Relaxed structures from a DFT study of P on In's site in free-standing monolayer InSe

They can include metastable forms and reference structures, such as a clean host or a free molecule. Learned potentials proposed many of the starting structures, and made any amorphous part.

A slab (In71PSe72, charge +2), relaxed in HSE06:
144
Lattice="24.2335 0 0 -12.1167 20.9868 0 0 0 21" pbc="T T F"
Se 4.087 2.359 7.775
Se 20.147 2.358 7.776
Se -2.028 5.858 7.838
Se 2.029 5.858 7.839
Se -8.052 16.298 7.838
Se 8.052 16.298 7.839
Se 12.117 16.264 7.775
Se -6.023 19.807 7.836
Se 6.023 19.807 7.837
Se 8.097 2.328 7.891
Se 12.117 2.327 7.899
Se 16.137 2.327 7.892
Se 6.069 5.844 7.891
Se 10.101 5.829 7.903
Se 14.133 5.829 7.902
Se 18.164 5.844 7.89
Se -4.043 9.334 7.898
Se 0 9.335 7.885
Se 4.043 9.334 7.898
Se 8.077 9.327 7.901
Se 12.117 9.322 7.904
Se 16.156 9.327 7.9
Se -6.054 12.817 7.9
Se -2.017 12.823 7.893
Se 2.018 12.823 7.894
Se 6.054 12.817 7.901
Se 10.088 12.808 7.896
Se 14.145 12.808 7.895
Se -4.03 16.315 7.885
Se 0 16.317 7.893
Se 4.03 16.315 7.886
Se -2.01 19.816 7.899
Se 2.011 19.816 7.899
Se 0 2.346 7.966
Se -10.082 19.814 7.961
Se 10.082 19.814 7.962
In 0 -0.001 9.019
In 4.136 0.057 9.039
In 20.098 0.057 9.041
In 10.102 17.379 9.038
In 14.131 17.38 9.037
In 2.12 3.545 9.05
In 6.091 3.513 9.118
In 18.143 3.513 9.119
In 22.113 3.545 9.05
In 0 7.005 9.111
In 4.05 7.009 9.138
In 20.184 7.009 9.137
In -2.019 10.498 9.149
In 2.019 10.498 9.15
In -8.069 13.973 9.143
In 8.069 13.973 9.144
In 12.117 13.954 9.124
In -6.044 17.479 9.114
In 6.045 17.479 9.115
In -4.019 20.983 9.141
In 4.019 20.983 9.142
In 12.117 0.002 9.162
In 10.112 3.503 9.157
In 14.121 3.503 9.158
In 8.093 7.002 9.159
In 12.117 6.993 9.164
In 16.141 7.002 9.158
In 6.063 10.488 9.163
In 10.097 10.474 9.161
In 14.136 10.474 9.161
In 18.17 10.488 9.162
In -4.032 13.984 9.15
In 0 13.988 9.153
In 4.032 13.984 9.152
In -2.012 17.481 9.15
In 2.012 17.481 9.151
P 0 -0.001 11.787
In 4.126 0.12 11.818
In 20.107 0.12 11.819
In 2.165 3.507 11.829
In 22.068 3.507 11.829
In 10.158 17.346 11.818
In 14.076 17.346 11.818
In 8.068 -0.002 11.948
In 16.166 -0.002 11.949
In 6.096 3.517 11.929
In 18.137 3.517 11.929
In 0 6.981 11.909
In 4.038 6.985 11.945
In 20.195 6.985 11.944
In -2.017 10.489 11.95
In 12.117 13.948 11.935
In -8.082 13.997 11.95
In -6.07 17.494 11.912
In 6.07 17.494 11.913
In 12.117 0.001 11.964
In 10.11 3.5 11.959
In 14.124 3.5 11.959
In 8.089 7.002 11.96
In 12.117 6.993 11.967
In 16.145 7.002 11.96
In 2.017 10.489 11.95
In 6.061 10.489 11.965
In 10.096 10.477 11.962
In 14.138 10.478 11.962
In 18.172 10.489 11.965
In -4.038 13.991 11.951
In 0 13.988 11.954
In 4.038 13.991 11.952
In 8.082 13.997 11.951
In -2.021 17.485 11.95
In 2.021 17.485 11.951
Se 0 2.013 12.833
Se -10.371 19.98 12.827
Se 10.371 19.98 12.828
Se 4.052 2.335 13.212
Se 8.072 2.326 13.2
Se 12.117 2.328 13.223
Se 16.161 2.327 13.201
Se 20.181 2.336 13.212
Se -1.987 5.748 13.173
Se 1.987 5.748 13.173
Se 6.053 5.823 13.201
Se 10.095 5.825 13.22
Se 14.139 5.825 13.22
Se 18.18 5.824 13.201
Se -4.029 9.306 13.205
Se 0 9.288 13.191
Se 4.029 9.306 13.206
Se 8.076 9.326 13.225
Se 12.117 9.328 13.222
Se 16.158 9.326 13.224
Se -6.069 12.84 13.206
Se -2.023 12.82 13.208
Se 2.022 12.82 13.208
Se 6.069 12.84 13.207
Se 10.098 12.83 13.203
Se 14.136 12.83 13.203
Se -4.071 16.339 13.191
Se 0 16.324 13.208
Se 4.07 16.339 13.192
Se 12.117 16.313 13.213
Se -8.131 16.389 13.176
Se 8.131 16.389 13.177
Se -6.146 19.831 13.175
Se -2.04 19.819 13.205
Se 2.04 19.819 13.206
Se 6.145 19.831 13.176

A slab (In71PSe72, charge +1, net moment 1 μB), relaxed in HSE06:
144
Lattice="24.2335 0 0 -12.1167 20.9868 0 0 0 21" pbc="T T F"
Se 12.117 16.245 7.74
Se -8.04 16.271 7.806
Se 8.04 16.271 7.806
Se -6.041 19.811 7.846
Se 6.041 19.811 7.846
Se 8.073 2.325 7.909
Se 12.117 2.321 7.909
Se 16.16 2.325 7.909
Se 4.025 2.369 7.868
Se 20.208 2.369 7.868
Se -2.003 5.803 7.935
Se 2.004 5.803 7.935
Se 6.049 5.823 7.914
Se 10.093 5.812 7.905
Se 14.14 5.812 7.905
Se 18.184 5.823 7.914
Se -4.027 9.307 7.91
Se 0 9.308 7.922
Se 4.027 9.307 7.91
Se 8.068 9.302 7.892
Se 12.117 9.298 7.887
Se 16.166 9.302 7.892
Se -6.042 12.795 7.882
Se -2.014 12.811 7.897
Se 2.014 12.811 7.897
Se 6.042 12.795 7.882
Se 10.084 12.783 7.861
Se 14.15 12.783 7.861
Se -4.027 16.31 7.876
Se 0 16.315 7.892
Se 4.027 16.31 7.876
Se -10.08 19.784 7.887
Se -2.018 19.818 7.904
Se 2.018 19.818 7.904
Se 10.08 19.784 7.887
Se 0 2.252 8.093
In 10.096 17.378 8.996
In 14.138 17.378 8.996
In 4.082 0.027 9.055
In 20.152 0.027 9.055
In 10.094 10.457 9.136
In 14.14 10.457 9.136
In 12.117 13.942 9.081
In -4.034 13.978 9.14
In 4.034 13.978 9.14
In 8.067 13.956 9.111
In 16.167 13.956 9.111
In -6.056 17.472 9.097
In -2.016 17.479 9.146
In 2.016 17.479 9.146
In 6.056 17.472 9.097
In 12.117 20.835 9.122
In -4.037 20.978 9.149
In 4.038 20.978 9.149
In 2.058 3.504 9.23
In 6.059 3.496 9.159
In 10.1 3.488 9.164
In 14.134 3.488 9.164
In 18.175 3.496 9.159
In 22.175 3.504 9.23
In -4.03 6.985 9.174
In 0 6.991 9.196
In 4.03 6.985 9.174
In 8.078 6.981 9.161
In 12.117 6.974 9.156
In 16.156 6.981 9.161
In -2.017 10.487 9.167
In 2.017 10.487 9.167
In 6.053 10.47 9.152
In 18.18 10.47 9.152
In 0 13.984 9.152
In 0 20.981 9.165
In 4.058 0.103 11.838
In 20.176 0.103 11.838
In 10.151 17.355 11.777
In 14.082 17.355 11.777
P 12.117 20.917 11.791
In 10.096 10.464 11.936
In 14.138 10.464 11.936
In 12.117 13.935 11.888
In -4.046 13.997 11.939
In 4.046 13.997 11.939
In 8.087 13.986 11.916
In 16.147 13.986 11.915
In -6.084 17.49 11.895
In -2.026 17.487 11.945
In 2.026 17.487 11.945
In 6.084 17.49 11.895
In -2.016 3.527 12.023
In 2.016 3.527 12.023
In 6.056 3.502 11.964
In 10.098 3.485 11.965
In 14.135 3.485 11.965
In 18.178 3.502 11.964
In -4.037 7.005 11.975
In 0 7.014 11.996
In 4.037 7.005 11.976
In 8.08 6.986 11.961
In 12.117 6.977 11.957
In 16.154 6.986 11.961
In -2.023 10.505 11.966
In 2.023 10.505 11.966
In 6.065 10.493 11.953
In 18.169 10.493 11.953
In 0 13.998 11.952
In -4.069 20.981 11.954
In 0 20.981 11.966
In 4.069 20.981 11.954
Se -10.371 19.884 12.823
Se 10.371 19.884 12.822
Se 12.117 16.285 13.148
Se -8.134 16.36 13.142
Se 8.134 16.36 13.142
Se 0 2.325 13.23
Se 4.036 2.317 13.24
Se 8.065 2.318 13.211
Se 12.117 2.321 13.222
Se 16.168 2.318 13.211
Se 20.197 2.317 13.239
Se 6.056 5.824 13.221
Se 10.096 5.817 13.216
Se 14.138 5.817 13.216
Se 18.178 5.824 13.22
Se -4.046 9.341 13.219
Se 4.046 9.341 13.219
Se 8.08 9.322 13.209
Se 12.117 9.317 13.199
Se 16.154 9.322 13.209
Se 0 9.352 13.23
Se -6.077 12.842 13.189
Se -2.029 12.846 13.207
Se 2.029 12.846 13.207
Se 6.077 12.842 13.189
Se 10.101 12.815 13.166
Se 14.133 12.815 13.166
Se -4.077 16.342 13.178
Se 0 16.333 13.202
Se 4.077 16.342 13.178
Se -6.163 19.82 13.16
Se -2.045 19.816 13.203
Se 2.045 19.816 13.203
Se 6.163 19.82 13.16
Se -2.022 5.854 13.26
Se 2.022 5.854 13.26

A slab (In71PSe72, charge +1, net moment 1 μB), relaxed in HSE06:
144
Lattice="24.2335 0 0 -12.1167 20.9868 0 0 0 21" pbc="T T F"
Se 12.116 16.254 7.741
Se -8.041 16.282 7.807
Se 8.04 16.282 7.806
Se -6.041 19.822 7.847
Se 6.04 19.821 7.847
Se 8.073 2.336 7.909
Se 12.116 2.332 7.908
Se 16.16 2.336 7.909
Se 4.026 2.378 7.867
Se 20.207 2.378 7.867
Se -2.005 5.812 7.933
Se 2.004 5.812 7.933
Se 6.049 5.833 7.913
Se 10.093 5.823 7.905
Se 14.14 5.823 7.905
Se 18.184 5.833 7.912
Se -4.028 9.317 7.907
Se 0 9.317 7.92
Se 4.027 9.318 7.908
Se 8.067 9.313 7.891
Se 12.116 9.309 7.886
Se 16.165 9.313 7.891
Se -6.043 12.806 7.88
Se -2.014 12.821 7.894
Se 2.013 12.821 7.895
Se 6.042 12.806 7.88
Se 10.083 12.794 7.862
Se 14.149 12.794 7.861
Se -4.028 16.321 7.875
Se 0 16.326 7.89
Se 4.027 16.321 7.875
Se -10.079 19.793 7.887
Se -2.018 19.828 7.903
Se 2.017 19.828 7.903
Se 10.079 19.793 7.886
Se 0 2.261 8.096
In 10.096 17.387 8.998
In 14.137 17.388 8.997
In 4.081 0.037 9.056
In 8.079 0.002 9.149
In 16.153 0.001 9.149
In 20.152 0.037 9.055
In 10.093 10.468 9.136
In 14.139 10.468 9.136
In -4.034 13.989 9.137
In 0 13.995 9.149
In 4.033 13.988 9.138
In 8.066 13.967 9.111
In 12.116 13.951 9.082
In 16.166 13.967 9.111
In -6.056 17.482 9.097
In -2.017 17.489 9.144
In 2.016 17.49 9.145
In 6.056 17.482 9.097
In 12.117 20.842 9.122
In 12.116 0.005 9.165
In 2.061 3.515 9.23
In 6.059 3.506 9.158
In 10.1 3.498 9.164
In 14.133 3.498 9.164
In 18.174 3.506 9.158
In 22.173 3.514 9.229
In -4.031 6.996 9.172
In 0 7 9.193
In 4.03 6.996 9.172
In 8.077 6.992 9.16
In 12.116 6.985 9.156
In 16.155 6.992 9.16
In -6.054 10.481 9.15
In -2.018 10.497 9.163
In 2.017 10.497 9.163
In 6.053 10.481 9.151
In 4.057 0.116 11.838
In 20.175 0.115 11.838
In 10.15 17.367 11.778
In 14.08 17.368 11.778
P 12.114 20.934 11.791
In 10.095 10.475 11.935
In 14.138 10.475 11.935
In 12.116 13.945 11.889
In -4.046 14.008 11.937
In 0 14.008 11.95
In 4.045 14.008 11.937
In 8.086 13.997 11.916
In 16.147 13.997 11.915
In -6.084 17.501 11.895
In -2.027 17.498 11.943
In 2.026 17.498 11.944
In 6.083 17.501 11.895
In 8.048 0.006 11.954
In 12.116 0.005 11.966
In 16.185 0.006 11.954
In -2.017 3.539 12.021
In 2.018 3.541 12.021
In 6.056 3.513 11.963
In 10.098 3.497 11.964
In 14.135 3.497 11.964
In 18.178 3.513 11.963
In -4.037 7.016 11.973
In 0 7.024 11.993
In 4.037 7.016 11.973
In 8.079 6.997 11.96
In 12.116 6.988 11.957
In 16.154 6.997 11.96
In -6.065 10.504 11.95
In -2.023 10.516 11.963
In 2.022 10.516 11.963
In 6.064 10.504 11.951
Se -10.374 19.899 12.822
Se 10.371 19.896 12.822
Se 12.116 16.296 13.149
Se -8.135 16.372 13.142
Se 8.133 16.371 13.143
Se 0.001 2.337 13.226
Se 4.036 2.329 13.239
Se 8.066 2.33 13.211
Se 12.116 2.332 13.222
Se 16.168 2.33 13.211
Se 20.198 2.329 13.239
Se 6.055 5.836 13.219
Se 10.095 5.828 13.216
Se 14.137 5.828 13.216
Se 18.178 5.835 13.219
Se 8.079 9.332 13.208
Se 12.116 9.328 13.199
Se 16.154 9.332 13.207
Se -4.046 9.353 13.216
Se -0.001 9.362 13.226
Se 4.045 9.353 13.217
Se 10.1 12.826 13.167
Se 14.133 12.826 13.167
Se -6.076 12.853 13.187
Se -2.029 12.856 13.205
Se 2.028 12.856 13.205
Se 6.075 12.853 13.188
Se -0.001 16.344 13.2
Se -4.077 16.352 13.177
Se 4.076 16.352 13.177
Se -6.163 19.831 13.16
Se -2.046 19.827 13.202
Se 2.044 19.827 13.202
Se 6.162 19.831 13.16
Se -2.022 5.865 13.258
Se 2.022 5.866 13.259

A slab (In71PSe72, charge +1, net moment 1 μB), relaxed in HSE06:
144
Lattice="24.2335 0 0 -12.1167 20.9868 0 0 0 21" pbc="T T F"
Se 12.117 16.254 7.738
Se -8.037 16.282 7.803
Se 8.043 16.282 7.806
Se -6.038 19.822 7.846
Se 6.041 19.82 7.845
Se 8.075 2.336 7.91
Se 12.119 2.331 7.91
Se 16.162 2.336 7.909
Se 4.026 2.377 7.87
Se 20.209 2.377 7.868
Se -2.002 5.813 7.935
Se 2.007 5.812 7.937
Se 6.051 5.833 7.914
Se 10.095 5.822 7.906
Se 14.143 5.822 7.906
Se 18.187 5.833 7.914
Se -4.025 9.317 7.909
Se 0.002 9.317 7.923
Se 4.03 9.317 7.911
Se 8.069 9.312 7.893
Se 12.119 9.308 7.886
Se 16.169 9.312 7.891
Se -6.04 12.805 7.88
Se -2.011 12.82 7.897
Se 2.016 12.82 7.898
Se 6.044 12.805 7.881
Se 10.085 12.792 7.859
Se 14.153 12.793 7.86
Se -4.025 16.32 7.876
Se 0.002 16.325 7.892
Se 4.029 16.319 7.876
Se -10.077 19.794 7.89
Se -2.015 19.828 7.903
Se 2.02 19.828 7.904
Se 10.083 19.794 7.882
Se 0.002 2.264 8.092
In 10.099 17.39 8.996
In 14.139 17.385 8.994
In 4.085 0.036 9.059
In 8.082 0.001 9.149
In 16.156 0.001 9.149
In 20.154 0.034 9.053
In 10.096 10.467 9.135
In 14.142 10.467 9.135
In -8.064 13.967 9.109
In -4.031 13.987 9.138
In 4.036 13.988 9.14
In 8.069 13.965 9.109
In 12.118 13.95 9.079
In -6.055 17.482 9.096
In -2.014 17.49 9.146
In 2.019 17.489 9.146
In 6.057 17.481 9.096
In 12.118 20.847 9.12
In 12.119 0.004 9.166
In 2.061 3.514 9.232
In 6.06 3.505 9.159
In 10.102 3.498 9.165
In 14.136 3.498 9.165
In 18.176 3.506 9.16
In 22.175 3.514 9.229
In -4.029 6.996 9.174
In 0.003 6.999 9.197
In 4.033 6.995 9.175
In 8.08 6.99 9.162
In 12.119 6.984 9.156
In 16.158 6.991 9.161
In -6.051 10.48 9.151
In -2.015 10.496 9.166
In 2.019 10.496 9.167
In 6.055 10.481 9.153
In 0.002 13.994 9.152
In 4.061 0.111 11.841
In 20.176 0.113 11.835
In 10.156 17.371 11.776
In 14.086 17.363 11.774
P 12.124 20.931 11.792
In 10.098 10.475 11.935
In 14.14 10.475 11.934
In 12.118 13.945 11.886
In -8.083 13.997 11.913
In -4.043 14.007 11.938
In 4.049 14.008 11.939
In 8.09 13.997 11.914
In -6.082 17.501 11.894
In -2.024 17.498 11.945
In 2.029 17.498 11.945
In 6.086 17.501 11.894
In 8.051 0.005 11.953
In 12.119 0.004 11.968
In 16.188 0.005 11.953
In -2.018 3.541 12.02
In 2.019 3.539 12.024
In 6.057 3.512 11.964
In 10.1 3.496 11.966
In 14.137 3.496 11.966
In 18.18 3.513 11.965
In -4.036 7.017 11.976
In 0.002 7.024 11.997
In 4.04 7.016 11.976
In 8.082 6.995 11.962
In 12.119 6.987 11.957
In 16.156 6.996 11.961
In -6.063 10.503 11.951
In -2.02 10.516 11.966
In 2.025 10.516 11.967
In 6.067 10.505 11.953
In 0.003 14.008 11.952
Se -10.367 19.89 12.821
Se 10.374 19.899 12.822
Se 12.12 16.294 13.146
Se -8.131 16.37 13.142
Se 8.138 16.372 13.14
Se 0 2.339 13.227
Se 4.037 2.327 13.24
Se 8.067 2.328 13.211
Se 12.118 2.331 13.223
Se 16.17 2.329 13.212
Se 20.199 2.326 13.238
Se 6.058 5.834 13.221
Se 10.098 5.827 13.217
Se 14.14 5.827 13.217
Se 18.18 5.835 13.221
Se 8.082 9.332 13.208
Se 12.119 9.328 13.199
Se 16.156 9.332 13.208
Se -4.044 9.353 13.219
Se 0.002 9.362 13.23
Se 4.049 9.353 13.22
Se 10.103 12.825 13.166
Se 14.135 12.827 13.164
Se -6.075 12.853 13.187
Se -2.026 12.856 13.207
Se 2.031 12.856 13.207
Se 6.08 12.854 13.189
Se 0.002 16.344 13.202
Se -4.075 16.352 13.176
Se 4.08 16.352 13.178
Se -6.158 19.83 13.162
Se -2.043 19.827 13.203
Se 2.049 19.827 13.203
Se 6.165 19.831 13.161
Se -2.021 5.866 13.261
Se 2.025 5.866 13.262

A slab (In71PSe72), relaxed in HSE06:
144
Lattice="24.2335 0 0 -12.1167 20.9868 0 0 0 21" pbc="T T F"
Se 12.117 16.239 7.45
Se -8.027 16.264 7.523
Se 8.027 16.264 7.524
Se 8.058 9.293 7.638
Se 12.117 9.291 7.623
Se 16.176 9.293 7.638
Se -6.031 12.789 7.614
Se 6.031 12.789 7.615
Se 10.078 12.774 7.579
Se 14.155 12.774 7.579
Se -4.022 16.316 7.617
Se 0 16.323 7.641
Se 4.022 16.316 7.617
Se -10.063 19.771 7.566
Se -6.051 19.829 7.604
Se 6.051 19.829 7.604
Se 10.063 19.771 7.566
Se 8.049 2.338 7.684
Se 12.117 2.331 7.672
Se 16.184 2.338 7.684
Se 3.958 2.399 7.734
Se 20.275 2.399 7.734
Se 6.033 5.817 7.69
Se 10.086 5.812 7.662
Se 14.147 5.812 7.662
Se 18.201 5.817 7.69
Se -4.011 9.295 7.675
Se 0 9.283 7.721
Se 4.011 9.295 7.675
Se -2.008 12.805 7.656
Se 2.008 12.805 7.656
Se -2.023 19.832 7.661
Se 2.023 19.832 7.661
Se -1.982 5.748 7.83
Se 1.983 5.748 7.83
Se 0 2.203 7.95
In 10.091 17.387 8.703
In 14.143 17.387 8.703
In 4.044 0.014 8.826
In 20.19 0.014 8.826
In 12.117 13.944 8.79
In 8.063 13.956 8.831
In 16.17 13.956 8.831
In -6.062 17.479 8.831
In 6.062 17.479 8.83
In 8.065 -0.002 8.912
In 12.117 0.001 8.922
In 16.168 -0.002 8.912
In 10.088 3.488 8.926
In 14.145 3.488 8.925
In 8.064 6.976 8.92
In 12.117 6.972 8.903
In 16.169 6.976 8.92
In -6.042 10.467 8.895
In -2.013 10.483 8.942
In 2.013 10.483 8.942
In 6.042 10.467 8.895
In 10.09 10.456 8.865
In 14.143 10.456 8.865
In -4.033 13.983 8.88
In 0 13.991 8.905
In 4.033 13.983 8.88
In -2.018 17.489 8.892
In 2.018 17.489 8.893
In 12.117 20.718 8.895
In 6.031 3.498 8.96
In 18.203 3.498 8.959
In -4.024 6.98 8.972
In 4.024 6.98 8.972
In 0 6.988 9.064
In -1.989 3.459 9.205
In 1.989 3.459 9.205
In 10.147 17.388 11.484
In 14.087 17.388 11.484
P 12.117 20.926 11.482
In 4.007 0.1 11.611
In 20.227 0.1 11.611
In 12.117 13.945 11.593
In 8.092 13.999 11.632
In 16.142 13.999 11.632
In -6.093 17.502 11.629
In 6.093 17.502 11.629
In 8.031 0.004 11.715
In 12.117 0.002 11.722
In 16.202 0.005 11.715
In 10.089 3.488 11.725
In 14.145 3.488 11.725
In 8.072 6.987 11.719
In 12.117 6.979 11.702
In 16.161 6.987 11.719
In -6.069 10.516 11.693
In -2.025 10.528 11.742
In 2.025 10.528 11.742
In 6.069 10.516 11.694
In 10.096 10.471 11.663
In 14.138 10.471 11.663
In -4.052 14.016 11.678
In 0 14.019 11.703
In 4.052 14.016 11.679
In -2.03 17.502 11.691
In 2.03 17.502 11.691
In 6.022 3.508 11.761
In 18.211 3.508 11.761
In -4.046 7.047 11.765
In 4.046 7.047 11.765
In 0 7.043 11.862
In -1.875 3.52 12.025
In 1.875 3.52 12.026
Se -10.386 19.85 12.541
Se 10.387 19.851 12.541
Se 12.117 16.285 12.837
Se 8.085 9.337 12.945
Se 12.117 9.327 12.931
Se 16.149 9.337 12.945
Se 10.105 12.823 12.882
Se 14.128 12.823 12.882
Se -6.088 12.867 12.922
Se 6.088 12.867 12.923
Se -8.14 16.358 12.859
Se -4.082 16.358 12.916
Se 0 16.356 12.948
Se 4.082 16.358 12.916
Se 8.14 16.358 12.859
Se -6.172 19.819 12.906
Se 6.172 19.819 12.906
Se 4.04 2.299 13.038
Se 8.065 2.324 12.979
Se 12.117 2.328 12.977
Se 16.168 2.324 12.978
Se 20.193 2.299 13.037
Se 6.066 5.843 13.003
Se 10.099 5.825 12.968
Se 14.134 5.825 12.968
Se 18.167 5.843 13.002
Se -4.069 9.399 12.992
Se 0 9.423 13.033
Se 4.069 9.399 12.992
Se -2.035 12.883 12.959
Se 2.035 12.883 12.959
Se -2.048 19.827 12.953
Se 2.048 19.827 12.953
Se -2.073 5.961 13.09
Se 2.073 5.961 13.09
Se 0 2.716 13.55

A slab (In71PSe72), relaxed in HSE06:
144
Lattice="24.2335 0 0 -12.1167 20.9868 0 0 0 21" pbc="T T F"
Se 4.019 2.395 7.793
Se 20.217 2.395 7.794
Se 10.096 5.824 7.849
Se 14.141 5.824 7.849
Se -4.033 9.338 7.848
Se 4.036 9.338 7.848
Se 8.076 9.321 7.844
Se 12.118 9.316 7.847
Se 16.161 9.321 7.844
Se -6.054 12.822 7.849
Se -2.016 12.834 7.849
Se 2.019 12.834 7.849
Se 6.057 12.822 7.849
Se 10.091 12.809 7.849
Se 14.146 12.809 7.849
Se -8.065 16.298 7.793
Se -4.037 16.327 7.845
Se 0.002 16.331 7.843
Se 4.04 16.327 7.845
Se 8.069 16.298 7.793
Se 12.118 16.289 7.819
Se -6.041 19.81 7.804
Se 6.045 19.81 7.805
Se 8.073 2.333 7.851
Se 12.118 2.33 7.852
Se 16.164 2.333 7.851
Se -2.007 5.846 7.858
Se 2.01 5.846 7.858
Se 6.052 5.84 7.852
Se 18.185 5.84 7.852
Se 0.002 9.336 7.867
Se -10.105 19.794 7.88
Se -2.018 19.829 7.852
Se 2.021 19.829 7.852
Se 10.109 19.794 7.88
Se 0.002 2.372 8.008
In 4.063 0.05 8.982
In 20.174 0.049 8.983
In 0.002 0.032 9.08
In 8.071 -0.002 9.097
In 12.118 0.003 9.111
In 16.167 -0.001 9.097
In 6.046 3.503 9.093
In 10.097 3.494 9.104
In 14.14 3.494 9.105
In 18.19 3.503 9.093
In -4.027 7.01 9.109
In 0.002 7.007 9.137
In 4.03 7.01 9.109
In 8.076 6.992 9.103
In 12.119 6.985 9.103
In 16.161 6.992 9.103
In -6.056 10.489 9.102
In -2.018 10.505 9.111
In 2.021 10.505 9.111
In 6.059 10.489 9.102
In 10.095 10.476 9.101
In 14.141 10.476 9.101
In -8.071 13.992 9.095
In -4.037 13.994 9.1
In 0.002 14.001 9.103
In 4.04 13.994 9.101
In 8.075 13.992 9.095
In 12.118 13.965 9.093
In 10.093 17.423 9.086
In 14.144 17.422 9.085
In -6.077 17.48 9.075
In -2.017 17.493 9.097
In 2.021 17.493 9.098
In 6.08 17.48 9.075
In 2.085 3.566 9.209
In 22.152 3.566 9.21
P 12.119 19.67 11.259
In 4.021 0.111 11.759
In 20.216 0.11 11.759
In 8.033 -0.002 11.9
In 12.118 0.002 11.911
In 16.204 -0.002 11.901
In 6.027 3.498 11.897
In 10.092 3.487 11.903
In 14.145 3.487 11.904
In 18.209 3.498 11.898
In -4.016 7.004 11.909
In 0.002 7.009 11.942
In 4.02 7.004 11.909
In 8.073 6.985 11.901
In 12.118 6.978 11.903
In 16.164 6.985 11.901
In -6.054 10.487 11.9
In -2.02 10.512 11.91
In 2.024 10.512 11.91
In 6.058 10.487 11.9
In 10.093 10.466 11.899
In 14.143 10.467 11.899
In 12.118 13.939 11.893
In -8.067 13.979 11.902
In -4.041 14.003 11.899
In 0.002 14.008 11.903
In 4.044 14.003 11.9
In 8.071 13.979 11.902
In 10.073 17.337 11.873
In 14.163 17.336 11.872
In -6.089 17.485 11.878
In -2.022 17.498 11.895
In 2.025 17.498 11.895
In 6.092 17.485 11.879
In -1.932 3.499 12.003
In 1.936 3.499 12.003
Se -10.373 19.885 12.731
Se 10.377 19.886 12.732
Se 0.002 2.232 13.064
Se 8.058 2.329 13.144
Se 16.178 2.329 13.145
Se 6.049 5.827 13.149
Se 18.188 5.827 13.149
Se 10.09 12.801 13.148
Se 14.147 12.801 13.148
Se -4.055 16.348 13.137
Se 4.058 16.347 13.138
Se -6.177 19.835 13.099
Se -2.046 19.83 13.147
Se 2.049 19.83 13.147
Se 6.18 19.835 13.1
Se 4.029 2.321 13.171
Se 12.118 2.331 13.16
Se 20.208 2.321 13.171
Se 10.094 5.819 13.155
Se 14.143 5.819 13.156
Se -2.024 5.876 13.199
Se 2.028 5.876 13.199
Se -4.039 9.342 13.161
Se 4.042 9.342 13.161
Se 8.074 9.315 13.157
Se 12.118 9.312 13.154
Se 16.163 9.315 13.157
Se 0.002 9.363 13.166
Se -6.052 12.821 13.153
Se 6.055 12.821 13.153
Se -2.02 12.851 13.158
Se 2.024 12.851 13.158
Se -8.044 16.291 13.207
Se 0.002 16.344 13.154
Se 8.047 16.291 13.207
Se 12.118 16.266 13.161
